Relaxed structures from a DFT study of the bcc Mo(110) / 3.6 F atoms per nm² / bcc Mo(110) junction

They can include metastable forms and reference structures, such as a clean host or a free molecule. Learned potentials proposed many of the starting structures, and made any amorphous part.

The stack (F2Mo79), relaxed in r2SCAN under constraints:
81
Lattice="7.7178 0 0 2.5726 7.2764 0 0 0 34" pbc="T T F"
Mo 3.859 0 6.5
Mo 1.286 0.91 6.5
Mo 6.432 1.819 6.5
Mo 3.859 2.729 6.5
Mo 1.286 3.638 6.5
Mo 6.432 4.548 6.5
Mo 3.859 5.457 6.5
Mo 9.004 6.367 6.5
Mo 0 0 8.728
Mo 5.145 0.91 8.728
Mo 2.573 1.819 8.728
Mo 7.718 2.729 8.728
Mo 5.145 3.638 8.728
Mo 2.573 4.548 8.728
Mo 7.718 5.457 8.728
Mo 5.145 6.367 8.728
Mo 1.293 0.905 10.948
Mo 3.852 2.733 10.948
Mo 6.429 4.556 10.949
Mo 3.859 5.457 10.946
Mo 9.007 6.359 10.95
Mo 3.877 0.013 10.97
Mo 6.432 1.819 10.966
Mo 8.986 3.625 10.97
Mo 5.171 0.926 13.134
Mo 7.693 2.713 13.134
Mo 2.573 1.819 13.2
Mo 5.123 3.67 13.159
Mo 2.566 4.542 13.178
Mo 7.718 5.457 13.197
Mo 5.153 6.373 13.178
Mo 2.595 7.245 13.159
Mo 1.298 0.83 15.432
F 5.497 1.162 15.426
F 7.366 2.477 15.43
Mo 3.847 2.808 15.432
Mo 1.376 3.704 15.428
Mo 6.359 4.588 15.432
Mo 3.859 5.457 15.43
Mo 9.077 6.327 15.432
Mo 6.341 7.211 15.428
Mo 5.17 0.925 17.73
Mo 2.572 1.819 17.66
Mo 7.692 2.713 17.73
Mo 5.127 3.665 17.702
Mo 2.565 4.542 17.684
Mo 7.718 5.457 17.663
Mo 5.152 6.373 17.684
Mo 2.59 7.25 17.702
Mo 3.875 0.013 19.889
Mo 1.294 0.903 19.909
Mo 6.432 1.819 19.895
Mo 3.851 2.735 19.91
Mo 8.988 3.626 19.889
Mo 6.427 4.558 19.908
Mo 3.859 5.457 19.911
Mo 9.008 6.357 19.908
Mo 7.716 0.003 22.136
Mo 5.146 0.91 22.133
Mo 2.573 1.819 22.129
Mo 7.718 2.728 22.133
Mo 5.147 3.635 22.136
Mo 2.574 4.55 22.138
Mo 7.718 5.457 22.128
Mo 5.144 6.365 22.138
Mo 3.859 0 24.363
Mo 1.287 0.909 24.363
Mo 6.432 1.819 24.363
Mo 3.859 2.729 24.363
Mo 1.287 3.638 24.363
Mo 6.432 4.548 24.363
Mo 3.859 5.457 24.363
Mo 9.005 6.367 24.363
Mo 0 0 26.59
Mo 5.146 0.909 26.59
Mo 2.573 1.819 26.59
Mo 7.718 2.729 26.59
Mo 5.146 3.638 26.59
Mo 2.573 4.548 26.59
Mo 7.718 5.457 26.59
Mo 5.146 6.367 26.59

The stack (F2Mo79), relaxed in r2SCAN under constraints:
81
Lattice="7.7178 0 0 2.5726 7.2764 0 0 0 34" pbc="T T F"
Mo 3.859 0 6.5
Mo 1.286 0.91 6.5
Mo 6.432 1.819 6.5
Mo 3.859 2.729 6.5
Mo 1.286 3.638 6.5
Mo 6.432 4.548 6.5
Mo 3.859 5.457 6.5
Mo 9.004 6.367 6.5
Mo 0 0 8.728
Mo 5.145 0.91 8.728
Mo 2.573 1.819 8.728
Mo 7.718 2.729 8.728
Mo 5.145 3.638 8.728
Mo 2.573 4.548 8.728
Mo 7.718 5.457 8.728
Mo 5.145 6.367 8.728
Mo 3.857 0.004 10.95
Mo 1.289 0.91 10.959
Mo 6.431 1.818 10.96
Mo 3.859 2.726 10.959
Mo 1.286 3.638 10.955
Mo 6.432 4.548 10.952
Mo 3.859 5.458 10.961
Mo 9.005 6.366 10.952
Mo 0.011 0 13.204
Mo 5.157 0.904 13.179
Mo 2.577 1.813 13.191
Mo 7.726 2.729 13.19
Mo 5.141 3.628 13.203
Mo 2.572 4.541 13.191
Mo 7.711 5.466 13.167
Mo 5.149 6.356 13.18
Mo 8.968 3.691 15.342
Mo 1.281 0.827 15.419
Mo 6.431 1.814 15.44
Mo 3.939 2.707 15.418
Mo 6.453 4.541 15.412
Mo 3.864 5.455 15.439
Mo 9.003 6.345 15.413
Mo 6.45 7.249 15.382
F 2.113 2.464 16.844
Mo 5.168 0.918 17.6
Mo 5.129 6.345 17.6
Mo 7.698 2.719 17.718
Mo 5.199 3.677 17.657
Mo 2.587 4.566 17.719
Mo 7.718 5.457 17.657
Mo 10.238 7.236 17.658
F 3.03 1.177 18.484
Mo 1.211 0.93 19.905
Mo 6.432 1.822 19.878
Mo 3.864 2.806 19.904
Mo 8.987 3.663 19.939
Mo 6.432 4.565 19.908
Mo 3.854 5.457 19.878
Mo 8.985 6.373 19.908
Mo 6.468 7.22 19.977
Mo 0.003 0.006 22.118
Mo 5.139 0.907 22.133
Mo 2.572 1.82 22.136
Mo 7.708 2.729 22.145
Mo 5.139 3.638 22.117
Mo 2.571 4.555 22.145
Mo 5.146 6.37 22.131
Mo 7.727 5.446 22.155
Mo 1.288 0.906 24.364
Mo 6.433 1.815 24.364
Mo 3.86 2.725 24.364
Mo 1.288 3.634 24.364
Mo 6.433 4.544 24.364
Mo 3.86 5.454 24.364
Mo 9.006 6.363 24.364
Mo 6.433 7.273 24.364
Mo 5.147 0.906 26.592
Mo 2.574 1.815 26.592
Mo 7.719 2.725 26.592
Mo 5.147 3.634 26.592
Mo 2.574 4.544 26.592
Mo 7.719 5.454 26.592
Mo 5.147 6.363 26.592
Mo 2.574 7.273 26.592

The stack (F2Mo79), relaxed in r2SCAN under constraints:
81
Lattice="7.7178 0 0 2.5726 7.2764 0 0 0 34" pbc="T T F"
Mo 3.859 0 6.5
Mo 1.286 0.91 6.5
Mo 6.432 1.819 6.5
Mo 3.859 2.729 6.5
Mo 1.286 3.638 6.5
Mo 6.432 4.548 6.5
Mo 3.859 5.457 6.5
Mo 9.004 6.367 6.5
Mo 0 0 8.728
Mo 5.145 0.91 8.728
Mo 2.573 1.819 8.728
Mo 7.718 2.729 8.728
Mo 5.145 3.638 8.728
Mo 2.573 4.548 8.728
Mo 7.718 5.457 8.728
Mo 5.145 6.367 8.728
Mo 3.844 0.016 10.941
Mo 3.869 2.717 10.935
Mo 1.284 0.915 10.966
Mo 6.426 1.832 10.956
Mo 1.293 3.636 10.958
Mo 6.441 4.561 10.98
Mo 3.851 5.461 10.968
Mo 8.999 6.373 10.956
Mo 2.613 4.485 13.116
Mo 7.643 5.472 13.092
Mo 7.707 0.094 13.184
Mo 5.135 0.95 13.19
Mo 2.57 1.831 13.184
Mo 7.721 2.73 13.208
Mo 5.124 3.648 13.212
Mo 5.146 6.382 13.215
F 9.747 5.846 14.592
Mo 3.855 0.087 15.42
Mo 6.405 1.82 15.45
Mo 1.297 0.974 15.481
Mo 3.837 2.712 15.462
Mo 1.32 3.539 15.501
Mo 6.337 4.463 15.46
Mo 3.914 5.458 15.548
F 7.903 5.825 15.69
Mo 0.023 0.01 17.711
Mo 5.182 0.944 17.719
Mo 2.606 1.818 17.731
Mo 7.746 2.728 17.703
Mo 5.18 3.643 17.714
Mo 2.618 4.552 17.744
Mo 5.168 6.379 17.694
Mo 7.785 5.46 17.797
Mo 1.303 0.902 19.927
Mo 6.458 1.829 19.945
Mo 3.878 2.723 19.943
Mo 6.458 4.553 19.94
Mo 3.891 5.458 19.946
Mo 9.019 6.363 19.943
Mo 3.883 0.01 19.952
Mo 1.315 3.632 19.952
Mo 0.031 0.005 22.173
Mo 5.172 0.909 22.173
Mo 2.603 1.824 22.179
Mo 7.743 2.729 22.167
Mo 5.172 3.642 22.178
Mo 2.597 4.551 22.177
Mo 7.75 5.461 22.176
Mo 5.172 6.37 22.169
Mo 3.885 0 24.402
Mo 1.312 0.909 24.402
Mo 6.458 1.819 24.402
Mo 3.885 2.728 24.402
Mo 1.312 3.638 24.402
Mo 6.458 4.547 24.402
Mo 3.885 5.457 24.402
Mo 9.03 6.367 24.402
Mo 0.026 0 26.63
Mo 5.171 0.909 26.63
Mo 2.599 1.819 26.63
Mo 7.744 2.728 26.63
Mo 5.171 3.638 26.63
Mo 2.599 4.547 26.63
Mo 7.744 5.457 26.63
Mo 5.171 6.367 26.63

The stack (F2Mo78), relaxed in r2SCAN under constraints:
80
Lattice="7.7178 0 0 2.5726 7.2764 0 0 0 34" pbc="T T F"
Mo 3.859 0 6.5
Mo 1.286 0.91 6.5
Mo 6.432 1.819 6.5
Mo 3.859 2.729 6.5
Mo 1.286 3.638 6.5
Mo 6.432 4.548 6.5
Mo 3.859 5.457 6.5
Mo 9.004 6.367 6.5
Mo 0 0 8.728
Mo 5.145 0.91 8.728
Mo 2.573 1.819 8.728
Mo 7.718 2.729 8.728
Mo 5.145 3.638 8.728
Mo 2.573 4.548 8.728
Mo 7.718 5.457 8.728
Mo 5.145 6.367 8.728
Mo 1.291 0.913 10.962
Mo 6.428 1.814 10.956
Mo 3.864 2.73 10.953
Mo 1.285 3.637 10.957
Mo 6.432 4.549 10.957
Mo 3.853 5.456 10.953
Mo 9.007 6.372 10.956
Mo 6.427 7.273 10.962
Mo 5.153 0.917 13.195
Mo 2.558 1.813 13.188
Mo 7.712 2.73 13.186
Mo 5.138 3.634 13.18
Mo 2.58 4.552 13.18
Mo 7.724 5.456 13.186
Mo 5.16 6.374 13.188
Mo 10.283 7.269 13.195
Mo 3.86 0.01 15.409
Mo 1.285 0.899 15.409
Mo 6.425 1.815 15.379
Mo 3.826 2.713 15.394
Mo 1.291 3.646 15.402
Mo 6.426 4.54 15.402
Mo 3.892 5.473 15.394
Mo 9.011 6.371 15.379
F 6.093 1.577 17.617
Mo 2.554 1.804 17.614
Mo 7.819 2.808 17.62
Mo 5.041 3.602 17.616
Mo 2.676 4.584 17.616
Mo 7.617 5.378 17.62
Mo 5.164 6.382 17.614
F 9.342 6.61 17.617
Mo 3.863 0.014 19.825
Mo 1.282 0.896 19.825
Mo 3.821 2.714 19.841
Mo 1.295 3.648 19.833
Mo 6.422 4.539 19.833
Mo 3.896 5.472 19.841
Mo 6.425 1.821 19.851
Mo 9.011 6.365 19.851
Mo 5.152 0.914 22.041
Mo 7.711 2.727 22.05
Mo 7.724 5.459 22.05
Mo 10.284 7.272 22.041
Mo 2.558 1.813 22.05
Mo 5.14 3.634 22.058
Mo 2.578 4.552 22.058
Mo 5.16 6.373 22.05
Mo 3.859 0 24.277
Mo 1.286 0.91 24.277
Mo 6.432 1.819 24.277
Mo 3.859 2.729 24.277
Mo 1.286 3.638 24.277
Mo 6.432 4.548 24.277
Mo 3.859 5.457 24.277
Mo 9.004 6.367 24.277
Mo 0 0 26.504
Mo 5.145 0.91 26.504
Mo 2.573 1.819 26.504
Mo 7.718 2.729 26.504
Mo 5.145 3.638 26.504
Mo 2.573 4.548 26.504
Mo 7.718 5.457 26.504
Mo 5.145 6.367 26.504

The stack (F2Mo80), relaxed in r2SCAN under constraints:
82
Lattice="7.7178 0 0 2.5726 7.2764 0 0 0 34" pbc="T T F"
Mo 3.859 0 6.5
Mo 1.286 0.91 6.5
Mo 6.432 1.819 6.5
Mo 3.859 2.729 6.5
Mo 1.286 3.638 6.5
Mo 6.432 4.548 6.5
Mo 3.859 5.457 6.5
Mo 9.004 6.367 6.5
Mo 0 0 8.728
Mo 5.145 0.91 8.728
Mo 2.573 1.819 8.728
Mo 7.718 2.729 8.728
Mo 5.145 3.638 8.728
Mo 2.573 4.548 8.728
Mo 7.718 5.457 8.728
Mo 5.145 6.367 8.728
Mo 6.454 1.776 10.929
Mo 3.867 2.721 10.941
Mo 8.971 6.404 10.943
Mo 1.273 0.911 10.979
Mo 9.006 3.646 10.973
Mo 6.436 4.549 10.958
Mo 3.846 5.473 10.967
Mo 6.447 7.251 10.964
Mo 5.271 3.529 12.983
Mo 2.491 4.738 13.043
Mo 2.591 1.643 13.107
Mo 5.142 6.414 13.236
Mo 7.692 0.019 13.268
Mo 5.155 0.886 13.282
Mo 7.667 2.741 13.262
Mo 7.698 5.46 13.283
F 2.634 3.225 14.452
F 4.565 4.132 14.805
Mo 1.247 0.897 15.623
Mo 6.424 1.777 15.619
Mo 8.967 6.396 15.614
Mo 6.398 7.243 15.604
Mo 6.498 4.572 15.656
Mo 8.829 3.732 15.783
Mo 3.709 5.718 15.771
Mo 3.909 2.472 15.917
Mo 2.526 1.795 17.936
Mo 7.669 2.711 17.914
Mo 5.106 3.615 17.95
Mo 2.521 4.547 17.94
Mo 7.653 5.466 17.927
Mo 5.102 6.357 17.913
Mo 7.64 0.03 17.952
Mo 5.139 0.843 17.969
Mo 1.235 0.896 20.166
Mo 6.378 1.812 20.172
Mo 3.813 2.712 20.165
Mo 8.955 3.628 20.151
Mo 6.388 4.535 20.16
Mo 3.806 5.45 20.155
Mo 8.961 6.345 20.178
Mo 6.379 7.263 20.163
Mo 5.096 0.896 22.391
Mo 2.52 1.81 22.396
Mo 7.669 2.717 22.399
Mo 5.092 3.631 22.397
Mo 2.527 4.532 22.396
Mo 7.667 5.443 22.39
Mo 5.095 6.353 22.397
Mo 10.241 7.265 22.391
Mo 1.236 0.898 24.622
Mo 6.382 1.807 24.622
Mo 3.809 2.717 24.622
Mo 8.954 3.626 24.622
Mo 6.382 4.536 24.622
Mo 3.809 5.445 24.622
Mo 8.954 6.355 24.622
Mo 6.382 7.264 24.622
Mo 5.095 0.898 26.85
Mo 2.523 1.807 26.85
Mo 7.668 2.717 26.85
Mo 5.095 3.626 26.85
Mo 2.523 4.536 26.85
Mo 7.668 5.445 26.85
Mo 5.095 6.355 26.85
Mo 10.241 7.264 26.85

The stack (F2Mo80), relaxed in r2SCAN under constraints:
82
Lattice="7.7178 0 0 2.5726 7.2764 0 0 0 34" pbc="T T F"
Mo 3.859 0 6.5
Mo 1.286 0.91 6.5
Mo 6.432 1.819 6.5
Mo 3.859 2.729 6.5
Mo 1.286 3.638 6.5
Mo 6.432 4.548 6.5
Mo 3.859 5.457 6.5
Mo 9.004 6.367 6.5
Mo 0 0 8.728
Mo 5.145 0.91 8.728
Mo 2.573 1.819 8.728
Mo 7.718 2.729 8.728
Mo 5.145 3.638 8.728
Mo 2.573 4.548 8.728
Mo 7.718 5.457 8.728
Mo 5.145 6.367 8.728
Mo 6.424 1.829 10.944
Mo 3.857 0.007 10.959
Mo 1.289 0.902 10.95
Mo 3.859 2.731 10.964
Mo 8.998 3.641 10.958
Mo 6.432 4.551 10.964
Mo 3.853 5.462 10.963
Mo 9.011 6.364 10.95
Mo 7.679 0.055 13.165
Mo 5.168 0.87 13.173
Mo 2.556 1.829 13.2
Mo 7.745 2.696 13.169
Mo 5.149 3.634 13.175
Mo 2.564 4.569 13.209
Mo 7.718 5.474 13.195
Mo 5.127 6.378 13.213
Mo 3.909 2.529 15.278
Mo 6.605 4.433 15.279
Mo 3.72 5.654 15.264
Mo 3.846 0.079 15.473
Mo 1.257 0.955 15.519
Mo 6.428 1.822 15.503
Mo 8.931 3.676 15.478
Mo 8.972 6.407 15.521
F 3.585 3.99 16.675
F 5.332 5.222 16.675
Mo 7.635 0.114 17.848
Mo 5.088 0.981 17.832
Mo 7.663 2.805 17.829
Mo 2.498 1.856 17.878
Mo 7.704 5.536 17.872
Mo 5.197 3.559 18.087
Mo 2.313 4.779 18.071
Mo 5.009 6.683 18.072
Mo 3.79 2.834 20.137
Mo 6.354 4.643 20.141
Mo 3.789 0.107 20.15
Mo 1.177 1.066 20.177
Mo 6.384 1.881 20.186
Mo 8.918 3.739 20.155
Mo 3.768 5.578 20.175
Mo 8.891 6.516 20.181
Mo 7.639 0.107 22.406
Mo 5.055 1.034 22.4
Mo 2.488 1.929 22.391
Mo 7.624 2.849 22.4
Mo 5.064 3.75 22.387
Mo 2.485 4.661 22.386
Mo 7.638 5.572 22.392
Mo 5.059 6.482 22.386
Mo 3.772 0.118 24.622
Mo 1.199 1.027 24.622
Mo 6.345 1.937 24.622
Mo 3.772 2.846 24.622
Mo 8.917 3.756 24.622
Mo 6.345 4.665 24.622
Mo 3.772 5.575 24.622
Mo 8.917 6.484 24.622
Mo 7.631 0.118 26.85
Mo 5.058 1.027 26.85
Mo 2.486 1.937 26.85
Mo 7.631 2.846 26.85
Mo 5.058 3.756 26.85
Mo 2.486 4.665 26.85
Mo 7.631 5.575 26.85
Mo 5.058 6.484 26.85

The stack (F2Mo78), relaxed in r2SCAN under constraints:
80
Lattice="7.7178 0 0 2.5726 7.2764 0 0 0 34" pbc="T T F"
Mo 3.859 0 6.5
Mo 1.286 0.91 6.5
Mo 6.432 1.819 6.5
Mo 3.859 2.729 6.5
Mo 1.286 3.638 6.5
Mo 6.432 4.548 6.5
Mo 3.859 5.457 6.5
Mo 9.004 6.367 6.5
Mo 0 0 8.728
Mo 5.145 0.91 8.728
Mo 2.573 1.819 8.728
Mo 7.718 2.729 8.728
Mo 5.145 3.638 8.728
Mo 2.573 4.548 8.728
Mo 7.718 5.457 8.728
Mo 5.145 6.367 8.728
Mo 3.858 0.001 10.947
Mo 6.439 1.827 10.949
Mo 1.292 3.639 10.947
Mo 3.861 5.457 10.948
Mo 1.281 0.908 10.974
Mo 3.858 2.734 10.954
Mo 6.438 4.553 10.973
Mo 9.006 6.369 10.954
Mo 0.001 0 13.191
Mo 5.145 0.896 13.156
Mo 2.571 1.833 13.16
Mo 7.704 2.722 13.207
Mo 5.142 3.642 13.165
Mo 2.553 4.567 13.194
Mo 7.726 5.451 13.183
Mo 5.156 6.379 13.202
Mo 3.901 0.012 15.29
Mo 1.336 0.922 15.382
Mo 6.439 1.816 15.385
Mo 3.869 2.766 15.384
Mo 1.291 3.653 15.389
Mo 6.429 4.519 15.386
Mo 3.846 5.464 15.392
F 8.529 7.144 16.303
Mo 2.59 1.872 17.614
Mo 7.716 2.752 17.615
Mo 5.135 3.621 17.611
Mo 2.555 4.508 17.601
Mo 7.793 5.387 17.595
Mo 5.016 6.305 17.61
Mo 2.598 7.262 17.6
F 4.16 0.293 17.672
Mo 1.294 0.924 19.814
Mo 6.432 1.826 19.825
Mo 3.892 2.773 19.845
Mo 1.299 3.64 19.847
Mo 6.469 4.568 19.803
Mo 3.879 5.472 19.836
Mo 3.898 0.038 19.885
Mo 9.045 6.382 19.852
Mo 7.722 2.738 22.043
Mo 5.169 6.387 22.047
Mo 0.015 0.011 22.063
Mo 5.152 0.919 22.055
Mo 2.581 1.835 22.069
Mo 5.157 3.656 22.068
Mo 2.582 4.557 22.066
Mo 7.731 5.466 22.061
Mo 3.874 0.014 24.287
Mo 1.301 0.923 24.287
Mo 6.446 1.833 24.287
Mo 3.874 2.743 24.287
Mo 1.301 3.652 24.287
Mo 6.446 4.562 24.287
Mo 3.874 5.471 24.287
Mo 9.019 6.381 24.287
Mo 0.015 0.014 26.515
Mo 5.16 0.923 26.515
Mo 2.587 1.833 26.515
Mo 7.733 2.743 26.515
Mo 5.16 3.652 26.515
Mo 2.587 4.562 26.515
Mo 7.732 5.471 26.515
Mo 5.16 6.381 26.515

The stack (F2Mo78), relaxed in r2SCAN under constraints:
80
Lattice="7.7178 0 0 2.5726 7.2764 0 0 0 34" pbc="T T F"
Mo 3.859 0 6.5
Mo 1.286 0.91 6.5
Mo 6.432 1.819 6.5
Mo 3.859 2.729 6.5
Mo 1.286 3.638 6.5
Mo 6.432 4.548 6.5
Mo 3.859 5.457 6.5
Mo 9.004 6.367 6.5
Mo 0 0 8.728
Mo 5.145 0.91 8.728
Mo 2.573 1.819 8.728
Mo 7.718 2.729 8.728
Mo 5.145 3.638 8.728
Mo 2.573 4.548 8.728
Mo 7.718 5.457 8.728
Mo 5.145 6.367 8.728
Mo 3.865 0.006 10.947
Mo 1.292 3.643 10.946
Mo 1.287 0.911 10.958
Mo 6.433 1.827 10.955
Mo 3.854 2.726 10.973
Mo 6.434 4.551 10.95
Mo 3.867 5.456 10.954
Mo 9.017 6.375 10.961
Mo 7.716 5.456 13.119
Mo 0.009 0.005 13.203
Mo 5.154 0.898 13.189
Mo 2.567 1.819 13.178
Mo 7.726 2.716 13.195
Mo 5.139 3.635 13.197
Mo 2.563 4.561 13.187
Mo 5.134 6.38 13.196
Mo 8.927 3.733 15.297
Mo 6.492 7.173 15.293
Mo 6.434 1.819 15.434
Mo 3.932 2.784 15.368
Mo 6.446 4.558 15.406
Mo 3.859 5.457 15.434
Mo 9.006 6.369 15.418
F 3.099 0.903 16.886
F 1.884 2.626 16.891
Mo 5.135 0.927 17.676
Mo 7.649 2.666 17.683
Mo 5.139 3.635 17.692
Mo 2.583 4.538 17.677
Mo 7.682 5.433 17.674
Mo 5.062 6.325 17.682
Mo 10.223 7.23 17.699
Mo 1.263 0.892 19.89
Mo 6.391 1.799 19.875
Mo 3.815 2.703 19.885
Mo 8.978 3.607 19.923
Mo 6.405 4.531 19.89
Mo 3.826 5.428 19.877
Mo 8.973 6.347 19.876
Mo 6.392 7.265 19.923
Mo 5.11 0.878 22.118
Mo 2.53 1.791 22.122
Mo 7.673 2.703 22.125
Mo 5.097 3.605 22.103
Mo 2.529 4.527 22.119
Mo 7.678 5.43 22.121
Mo 5.105 6.335 22.125
Mo 10.257 7.254 22.101
Mo 1.247 0.884 24.344
Mo 6.393 1.793 24.344
Mo 3.82 2.703 24.344
Mo 8.965 3.612 24.344
Mo 6.393 4.522 24.344
Mo 3.82 5.432 24.344
Mo 8.965 6.341 24.344
Mo 6.393 7.251 24.344
Mo 5.106 0.884 26.572
Mo 2.534 1.793 26.572
Mo 7.679 2.703 26.572
Mo 5.106 3.612 26.572
Mo 2.534 4.522 26.572
Mo 7.679 5.432 26.572
Mo 5.106 6.341 26.572
Mo 10.251 7.251 26.572

The stack (F2Mo78), relaxed in r2SCAN under constraints:
80
Lattice="7.7178 0 0 2.5726 7.2764 0 0 0 34" pbc="T T F"
Mo 3.859 0 6.5
Mo 1.286 0.91 6.5
Mo 6.432 1.819 6.5
Mo 3.859 2.729 6.5
Mo 1.286 3.638 6.5
Mo 6.432 4.548 6.5
Mo 3.859 5.457 6.5
Mo 9.004 6.367 6.5
Mo 0 0 8.728
Mo 5.145 0.91 8.728
Mo 2.573 1.819 8.728
Mo 7.718 2.729 8.728
Mo 5.145 3.638 8.728
Mo 2.573 4.548 8.728
Mo 7.718 5.457 8.728
Mo 5.145 6.367 8.728
Mo 1.288 0.903 10.941
Mo 3.862 2.73 10.945
Mo 6.431 4.554 10.946
Mo 9 6.366 10.95
Mo 6.444 1.828 10.973
Mo 8.991 3.634 10.964
Mo 3.857 5.453 10.964
Mo 6.441 7.274 10.959
Mo 2.576 1.815 13.13
Mo 5.156 0.923 13.189
Mo 7.714 2.722 13.158
Mo 5.13 3.63 13.182
Mo 2.566 4.535 13.189
Mo 7.735 5.461 13.195
Mo 5.159 6.368 13.16
Mo 10.276 7.263 13.173
Mo 1.222 0.876 15.317
Mo 3.853 0.02 15.378
F 7.513 2.624 15.374
Mo 3.918 2.733 15.354
Mo 6.41 4.544 15.395
Mo 3.871 5.523 15.364
Mo 8.986 6.39 15.39
F 1.939 3.088 16.063
Mo 5.12 0.923 17.582
Mo 2.572 1.776 17.647
Mo 5.097 3.636 17.594
Mo 2.525 4.622 17.575
Mo 7.678 5.489 17.589
Mo 5.114 6.39 17.601
Mo 10.244 7.266 17.597
Mo 7.593 2.742 17.667
Mo 3.833 0.002 19.822
Mo 1.254 0.91 19.823
Mo 6.403 1.835 19.802
Mo 3.809 2.735 19.81
Mo 8.948 3.637 19.793
Mo 6.381 4.569 19.833
Mo 3.818 5.462 19.813
Mo 8.965 6.373 19.819
Mo 7.676 0.003 22.045
Mo 5.103 0.911 22.047
Mo 2.532 1.823 22.042
Mo 7.676 2.732 22.044
Mo 5.109 3.64 22.046
Mo 2.533 4.55 22.044
Mo 7.679 5.458 22.043
Mo 5.103 6.371 22.06
Mo 3.819 0.002 24.275
Mo 1.247 0.912 24.275
Mo 6.392 1.821 24.275
Mo 3.819 2.731 24.275
Mo 8.964 3.641 24.275
Mo 6.392 4.55 24.275
Mo 3.819 5.46 24.275
Mo 8.964 6.369 24.275
Mo 7.678 0.002 26.503
Mo 5.105 0.912 26.503
Mo 2.533 1.821 26.503
Mo 7.678 2.731 26.503
Mo 5.105 3.641 26.503
Mo 2.533 4.55 26.503
Mo 7.678 5.46 26.503
Mo 5.105 6.369 26.503

The stack (F2Mo78), relaxed in r2SCAN under constraints:
80
Lattice="7.7178 0 0 2.5726 7.2764 0 0 0 34" pbc="T T F"
Mo 3.859 0 6.5
Mo 1.286 0.91 6.5
Mo 6.432 1.819 6.5
Mo 3.859 2.729 6.5
Mo 1.286 3.638 6.5
Mo 6.432 4.548 6.5
Mo 3.859 5.457 6.5
Mo 9.004 6.367 6.5
Mo 0 0 8.728
Mo 5.145 0.91 8.728
Mo 2.573 1.819 8.728
Mo 7.718 2.729 8.728
Mo 5.145 3.638 8.728
Mo 2.573 4.548 8.728
Mo 7.718 5.457 8.728
Mo 5.145 6.367 8.728
Mo 6.426 4.542 10.948
Mo 6.437 7.275 10.946
Mo 1.279 0.909 10.952
Mo 6.425 1.818 10.957
Mo 3.851 2.716 10.965
Mo 9.002 3.652 10.952
Mo 3.865 5.457 10.965
Mo 9.016 6.372 10.959
Mo 0.026 0.01 13.139
Mo 2.575 1.819 13.141
Mo 5.169 6.363 13.143
Mo 5.145 0.92 13.197
Mo 7.738 2.757 13.161
Mo 5.149 3.63 13.173
Mo 2.57 4.534 13.17
Mo 7.7 5.489 13.193
F 0.398 0.321 15.412
Mo 6.449 1.886 15.402
Mo 3.87 2.712 15.385
Mo 8.975 3.665 15.388
Mo 6.397 4.562 15.382
Mo 3.867 5.374 15.361
Mo 8.93 6.265 15.393
F 2.83 0.636 15.919
Mo 5.204 0.955 17.62
Mo 2.545 1.88 17.638
Mo 7.743 2.788 17.618
Mo 5.148 3.673 17.608
Mo 2.582 4.562 17.611
Mo 7.713 5.508 17.585
Mo 5.188 6.392 17.574
Mo 7.722 0.027 17.664
Mo 3.862 0.031 19.815
Mo 1.288 0.938 19.816
Mo 6.425 1.852 19.824
Mo 3.853 2.758 19.824
Mo 9.004 3.684 19.834
Mo 6.423 4.583 19.822
Mo 3.87 5.487 19.816
Mo 9.019 6.396 19.831
Mo 5.151 0.942 22.049
Mo 7.723 0.037 22.05
Mo 2.578 1.855 22.054
Mo 7.723 2.764 22.06
Mo 5.154 3.674 22.053
Mo 2.578 4.584 22.056
Mo 7.719 5.494 22.061
Mo 5.151 6.406 22.052
Mo 3.862 0.035 24.283
Mo 1.29 0.944 24.283
Mo 6.435 1.854 24.283
Mo 3.862 2.764 24.283
Mo 9.008 3.673 24.283
Mo 6.435 4.583 24.283
Mo 3.862 5.492 24.283
Mo 9.008 6.402 24.283
Mo 7.721 0.035 26.511
Mo 5.149 0.944 26.511
Mo 2.576 1.854 26.511
Mo 7.721 2.764 26.511
Mo 5.149 3.673 26.511
Mo 2.576 4.583 26.511
Mo 7.721 5.492 26.511
Mo 5.149 6.402 26.511
